Relaxed structures: NbW2Mo

Films of NbW2Mo with (010) faces were cut to different thicknesses. Each has the bulk's composition, and bare surfaces. Indices refer to the conventional cell of the ordered crystal (Immm). The in-plane lattice was held at the bulk's, and all atoms relaxed.

The (010) surface of NbW2Mo (Immm), 4.5 Å film, relaxed in r2SCAN:
8
Lattice="9.0756 0 0 0 3.1879 0 0 0 15.2391" pbc="T T F"
Nb 4.538 1.594 6.415
W 2.193 0 6.625
W 6.883 0 6.625
Mo 0 1.594 6.675
Mo 4.538 0 8.564
W 2.345 1.594 8.614
W 6.731 1.594 8.614
Nb 0 0 8.824

The (010) surface of NbW2Mo (Immm), 4.5 Å film, relaxed in PBEsol:
8
Lattice="9.0124 0 0 0 3.1679 0 0 0 15.2391" pbc="T T F"
Nb 4.506 1.584 6.43
W 2.184 0 6.624
W 6.829 0 6.624
Mo 0 1.584 6.681
Mo 4.506 0 8.558
W 2.322 1.584 8.615
W 6.69 1.584 8.615
Nb 0 0 8.809

The (010) surface of NbW2Mo (Immm), 4.5 Å film, relaxed in r2SCAN+SOC:
8
Lattice="9.0828 0 0 0 3.1875 0 0 0 15.2391" pbc="T T F"
Nb 4.541 1.594 6.418
W 2.195 0 6.62
W 6.888 0 6.62
Mo 0 1.594 6.67
Mo 4.541 0 8.569
W 2.347 1.594 8.619
W 6.736 1.594 8.619
Nb 0 0 8.822

The (010) surface of NbW2Mo (Immm), 6.7 Å film, relaxed in r2SCAN:
12
Lattice="9.0756 0 0 0 3.1879 0 0 0 17.4781" pbc="T T F"
Mo 0 1.594 6.527
Nb 4.538 1.594 6.467
W 2.215 0 6.598
W 6.86 0 6.598
Nb 0 0 8.739
Mo 4.538 0 8.739
W 2.3 1.594 8.739
W 6.776 1.594 8.739
W 2.215 0 10.88
W 6.86 0 10.88
Mo 0 1.594 10.951
Nb 4.538 1.594 11.011

The (010) surface of NbW2Mo (Immm), 6.7 Å film, relaxed in PBEsol:
12
Lattice="9.0124 0 0 0 3.1679 0 0 0 17.4781" pbc="T T F"
Mo 0 1.584 6.548
Nb 4.506 1.584 6.488
W 2.204 0 6.606
W 6.808 0 6.606
Nb 0 0 8.739
Mo 4.506 0 8.739
W 2.283 1.584 8.739
W 6.73 1.584 8.739
W 2.204 0 10.873
W 6.808 0 10.873
Mo 0 1.584 10.93
Nb 4.506 1.584 10.991

The (010) surface of NbW2Mo (Immm), 6.7 Å film, relaxed in r2SCAN+SOC:
12
Lattice="9.0828 0 0 0 3.1875 0 0 0 17.4781" pbc="T T F"
Mo 0 1.594 6.531
Nb 4.541 1.594 6.472
W 2.217 0 6.593
W 6.866 0 6.593
Nb 0 0 8.739
Mo 4.541 0 8.739
W 2.302 1.594 8.739
W 6.781 1.594 8.739
W 2.217 0 10.885
W 6.866 0 10.885
Mo 0 1.594 10.947
Nb 4.541 1.594 11.006

The (010) surface of NbW2Mo (Immm), 9.0 Å film, relaxed in r2SCAN:
16
Lattice="9.0756 0 0 0 3.1879 0 0 0 19.7172" pbc="T T F"
Mo 0 1.594 6.543
Nb 4.538 1.594 6.472
W 2.203 0 6.609
W 6.872 0 6.609
Mo 4.538 0 8.701
W 2.29 1.594 8.725
W 6.786 1.594 8.725
Nb 0 0 8.764
W 2.248 0 10.993
W 6.827 0 10.993
Mo 0 1.594 11.016
Nb 4.538 1.594 10.954
W 2.334 1.594 13.108
W 6.741 1.594 13.108
Nb 0 0 13.245
Mo 4.538 0 13.175

The (010) surface of NbW2Mo (Immm), 9.0 Å film, relaxed in PBEsol:
16
Lattice="9.0124 0 0 0 3.1679 0 0 0 19.7172" pbc="T T F"
Nb 4.506 1.584 6.495
W 2.192 0 6.621
W 6.82 0 6.621
Mo 0 1.584 6.569
Mo 4.506 0 8.707
W 2.272 1.584 8.734
W 6.74 1.584 8.734
Nb 0 0 8.77
Nb 4.506 1.584 10.947
W 2.234 0 10.983
W 6.779 0 10.983
Mo 0 1.584 11.01
Mo 4.506 0 13.148
W 2.314 1.584 13.096
W 6.699 1.584 13.096
Nb 0 0 13.223

The (010) surface of NbW2Mo (Immm), 9.0 Å film, relaxed in r2SCAN+SOC:
16
Lattice="9.0828 0 0 0 3.1875 0 0 0 19.7172" pbc="T T F"
Mo 0 1.594 6.542
Nb 4.541 1.594 6.471
W 2.204 0 6.605
W 6.879 0 6.605
Mo 4.541 0 8.697
W 2.292 1.594 8.725
W 6.791 1.594 8.725
Nb 0 0 8.762
W 2.249 0 10.992
W 6.834 0 10.992
Mo 0 1.594 11.02
Nb 4.541 1.594 10.955
W 2.337 1.594 13.112
W 6.746 1.594 13.112
Nb 0 0 13.246
Mo 4.541 0 13.175
